Relaxed structures: I4/mmm Na2HgO2(001) on P42/mnm TiO2(100)

6 cells of Na2HgO2(001) on 5 of TiO2(100), with [2-10] along [012]; the film is strained by +2.1% and −1.3% in the plane and +0.1% along its normal. The learned potential PET-MAD placed the film on the substrate, for up to three pairs of terminations. DFT then relaxed up to 6 Å on each side of the interface, with the rest of the substrate held and the rest of the film rigid, and the same atoms of each slab alone.

The interface (18 Hg, 36 Na, 116 O and 40 Ti atoms), relaxed in r2SCAN+rVV10:
210
Lattice="-5.9148 4.5875 0 -2.9574 -9.175 0 0 0 51.84" pbc="T T F"
O -2.959 -7.46 6.789
O -5.917 -2.873 6.789
O -2.959 -2.873 6.789
O -5.917 1.715 6.789
O -2.959 1.715 6.789
Ti -4.44 -6.964 7.764
Ti -7.397 -2.377 7.764
Ti -4.44 -2.376 7.764
Ti -1.482 -2.377 7.764
Ti -4.44 2.211 7.764
O -5.912 -5.762 8.546
O -2.955 -5.762 8.546
O -5.912 -1.175 8.546
O -2.955 -1.175 8.546
O -5.912 3.413 8.546
O -7.393 -3.583 9.133
O -4.435 -3.583 9.133
O -1.478 -3.583 9.133
O -4.435 1.005 9.133
O -1.478 1.005 9.133
Ti -5.925 -4.62 10.006
Ti -2.967 -4.62 10.006
Ti -5.925 -0.033 10.006
Ti -2.967 -0.033 10.006
Ti -5.925 4.555 10.006
O -7.394 -5.435 10.901
O -4.437 -5.435 10.901
O -7.394 -0.848 10.901
O -4.437 -0.848 10.901
O -1.479 -0.848 10.901
O -2.957 -7.725 11.415
O -5.914 -3.138 11.415
O -2.957 -3.138 11.415
O -5.914 1.45 11.415
O -2.957 1.45 11.415
Ti -4.436 -6.881 12.319
Ti -7.394 -2.294 12.319
Ti -4.436 -2.294 12.319
Ti -1.479 -2.294 12.319
Ti -4.436 2.294 12.319
O -5.915 -5.983 13.217
O -2.957 -5.983 13.217
O -5.915 -1.396 13.217
O -2.957 -1.396 13.217
O -5.915 3.192 13.217
O -7.393 -3.69 13.715
O -4.436 -3.689 13.715
O -1.479 -3.689 13.715
O -4.436 0.898 13.715
O -1.479 0.898 13.715
Ti -5.915 -4.588 14.613
Ti -2.957 -4.588 14.613
Ti -5.915 0 14.613
Ti -2.957 0 14.613
Ti 0 0 14.613
O -7.393 -5.485 15.511
O -4.436 -5.485 15.511
O -7.393 -0.898 15.511
O -4.436 -0.898 15.511
O -1.479 -0.898 15.511
O -2.957 -7.779 16.009
O -5.915 -3.192 16.009
O -2.957 -3.192 16.009
O -5.915 1.396 16.009
O -2.957 1.396 16.009
Ti -4.436 -6.881 16.907
Ti -7.394 -2.294 16.907
Ti -4.436 -2.294 16.907
Ti -1.479 -2.294 16.907
Ti -4.436 2.294 16.907
O -5.915 -5.983 17.805
O -2.957 -5.983 17.805
O -5.915 -1.396 17.805
O -2.957 -1.396 17.805
O -5.915 3.192 17.805
O -7.393 -3.69 18.303
O -4.436 -3.689 18.303
O -1.479 -3.689 18.303
O -4.436 0.898 18.303
O -1.479 0.898 18.303
Ti -5.915 -4.588 19.201
Ti -2.957 -4.588 19.201
Ti -5.915 0 19.201
Ti -2.957 0 19.201
Ti 0 0 19.201
O -7.395 -5.444 20.114
O -4.437 -5.449 20.111
O -7.39 -0.858 20.105
O -4.434 -0.859 20.124
O -1.482 -0.859 20.119
O -2.966 -7.742 20.615
O -5.896 -3.153 20.625
O -2.959 -3.158 20.643
O -5.921 1.433 20.629
O -2.96 1.429 20.625
Ti -4.441 -6.903 21.491
Ti -7.391 -2.315 21.482
Ti -4.429 -2.299 21.505
Ti -1.476 -2.307 21.516
Ti -4.442 2.271 21.509
O -5.926 -5.875 22.383
O -2.954 -5.87 22.368
O -5.915 -1.288 22.401
O -2.957 -1.284 22.424
O -5.907 3.303 22.412
O -7.396 -3.481 22.924
O -4.439 -3.469 23.012
O -1.471 -3.487 22.978
O -4.436 1.102 22.976
O -1.482 1.118 22.982
Ti -5.901 -4.651 23.725
Ti -2.972 -4.674 23.73
Ti -5.928 -0.072 23.748
Ti -5.906 4.554 23.738
Ti -2.954 -0.06 23.774
O -4.444 -5.249 24.701
O -7.413 -0.575 24.749
O -7.38 -5.027 24.785
O -1.458 -0.555 24.758
O -4.444 -0.52 24.791
Na -5.101 -6.673 27.016
Na -3.671 -2.091 27.028
Na -0.703 -0.682 27.043
Na -2.153 -5.258 27.053
Na -6.658 -3.761 27.102
Na -5.109 0.831 27.114
O -2.928 -7.534 27.458
O -4.388 -4.419 27.516
O -1.438 -2.952 27.457
O -2.895 0.146 27.517
O -5.88 -1.435 27.55
O -4.388 3.137 27.56
Hg -2.93 -7.529 29.433
Hg -1.444 -2.942 29.431
Hg -4.392 -4.435 29.483
Hg -5.879 -1.426 29.514
Hg -2.905 0.142 29.484
Hg -4.392 3.153 29.522
O -2.922 -7.523 31.418
O -1.443 -2.935 31.417
O -4.401 -4.463 31.464
O -5.878 -1.408 31.491
O -2.921 0.125 31.465
O -4.399 3.181 31.498
Na -5.133 -6.756 31.827
Na -2.184 -5.229 31.816
Na -6.622 -3.702 31.829
Na -3.655 -2.169 31.825
Na -0.704 -0.643 31.818
Na -5.143 0.885 31.829
Na -2.921 -7.523 33.764
Na -4.399 -4.464 33.764
Na -1.442 -2.935 33.764
Na -5.878 -1.406 33.764
Na -2.921 0.123 33.764
Na -4.399 3.182 33.764
O -5.139 -6.758 34.136
O -2.182 -5.229 34.136
O -6.618 -3.7 34.136
O -3.661 -2.171 34.136
O -0.703 -0.642 34.136
O -5.139 0.888 34.136
Hg -5.141 -6.759 36.133
Hg -2.184 -5.23 36.133
Hg -6.62 -3.701 36.133
Hg -3.663 -2.171 36.133
Hg -0.705 -0.642 36.133
Hg -5.141 0.887 36.133
O -5.139 -6.759 38.129
O -2.182 -5.23 38.129
O -6.618 -3.701 38.129
O -3.66 -2.172 38.129
O -0.703 -0.642 38.129
O -5.139 0.887 38.129
Na -2.921 -7.523 38.501
Na -4.399 -4.465 38.501
Na -1.442 -2.936 38.501
Na -5.878 -1.406 38.501
Na -2.921 0.123 38.501
Na -4.399 3.181 38.501
Na -5.139 -6.758 40.428
Na -2.181 -5.229 40.428
Na -6.617 -3.7 40.428
Na -3.66 -2.171 40.428
Na -0.703 -0.641 40.428
Na -5.139 0.888 40.428
O -2.923 -7.523 40.786
O -4.402 -4.465 40.786
O -1.444 -2.936 40.786
O -5.881 -1.407 40.786
O -2.923 0.123 40.786
O -4.402 3.181 40.786
Hg -2.921 -7.525 42.769
Hg -4.4 -4.466 42.769
Hg -1.442 -2.937 42.769
Hg -5.879 -1.408 42.769
Hg -2.921 0.121 42.769
Hg -4.4 3.179 42.769
O -2.914 -7.525 44.76
O -4.393 -4.467 44.76
O -1.435 -2.938 44.76
O -5.871 -1.408 44.76
O -2.914 0.121 44.76
O -4.392 3.179 44.76
Na -5.134 -6.76 45.074
Na -2.176 -5.231 45.074
Na -6.612 -3.702 45.074
Na -3.655 -2.173 45.074
Na -0.697 -0.643 45.074
Na -5.133 0.886 45.074

The strained slab of I4/mmm Na2HgO2(001) alone (18 Hg, 36 Na and 36 O atoms), relaxed in r2SCAN+rVV10:
90
Lattice="-5.9148 4.5875 0 -2.9574 -9.175 0 0 0 32" pbc="T T F"
Na -5.135 -6.759 7.047
Na -2.178 -5.23 7.047
Na -6.613 -3.701 7.047
Na -3.656 -2.171 7.047
Na -0.698 -0.642 7.047
Na -5.135 0.886 7.047
O -2.916 -7.524 7.37
O -4.395 -4.465 7.37
O -1.437 -2.936 7.37
O -5.873 -1.407 7.37
O -2.916 0.122 7.37
O -4.394 3.18 7.369
Hg -2.919 -7.523 9.352
Hg -4.398 -4.464 9.352
Hg -1.441 -2.935 9.352
Hg -5.877 -1.406 9.351
Hg -2.92 0.123 9.351
Hg -4.398 3.181 9.351
O -2.924 -7.522 11.329
O -4.402 -4.463 11.328
O -1.445 -2.934 11.329
O -5.881 -1.405 11.328
O -2.924 0.124 11.328
O -4.402 3.182 11.328
Na -5.141 -6.758 11.704
Na -2.184 -5.228 11.703
Na -6.62 -3.699 11.704
Na -3.663 -2.17 11.704
Na -0.705 -0.642 11.703
Na -5.141 0.888 11.704
Na -2.923 -7.521 13.631
Na -4.402 -4.463 13.631
Na -1.444 -2.934 13.631
Na -5.881 -1.405 13.631
Na -2.923 0.124 13.631
Na -4.402 3.183 13.631
O -5.142 -6.757 14.004
O -2.184 -5.228 14.004
O -6.62 -3.699 14.004
O -3.663 -2.17 14.004
O -0.706 -0.64 14.004
O -5.142 0.889 14.004
Hg -5.144 -6.758 16
Hg -2.187 -5.229 16
Hg -6.623 -3.7 16
Hg -3.665 -2.17 16
Hg -0.708 -0.641 16
Hg -5.144 0.888 16
O -5.142 -6.758 17.996
O -2.184 -5.229 17.996
O -6.62 -3.7 17.996
O -3.663 -2.17 17.996
O -0.706 -0.641 17.996
O -5.142 0.888 17.996
Na -2.923 -7.522 18.368
Na -4.402 -4.464 18.368
Na -1.445 -2.934 18.368
Na -5.881 -1.405 18.368
Na -2.923 0.124 18.368
Na -4.402 3.182 18.368
Na -5.141 -6.757 20.296
Na -2.184 -5.228 20.296
Na -6.62 -3.699 20.296
Na -3.663 -2.17 20.296
Na -0.705 -0.64 20.296
Na -5.141 0.889 20.296
O -2.926 -7.522 20.654
O -4.404 -4.464 20.654
O -1.447 -2.935 20.654
O -5.883 -1.405 20.654
O -2.926 0.124 20.654
O -4.404 3.182 20.654
Hg -2.924 -7.524 22.636
Hg -4.402 -4.465 22.636
Hg -1.445 -2.936 22.636
Hg -5.881 -1.407 22.636
Hg -2.924 0.122 22.636
Hg -4.402 3.181 22.636
O -2.916 -7.524 24.628
O -4.395 -4.466 24.628
O -1.438 -2.937 24.628
O -5.874 -1.407 24.628
O -2.916 0.122 24.628
O -4.395 3.18 24.628
Na -5.136 -6.759 24.942
Na -2.179 -5.23 24.942
Na -6.615 -3.7 24.942
Na -3.657 -2.171 24.942
Na -0.7 -0.642 24.942
Na -5.136 0.887 24.942
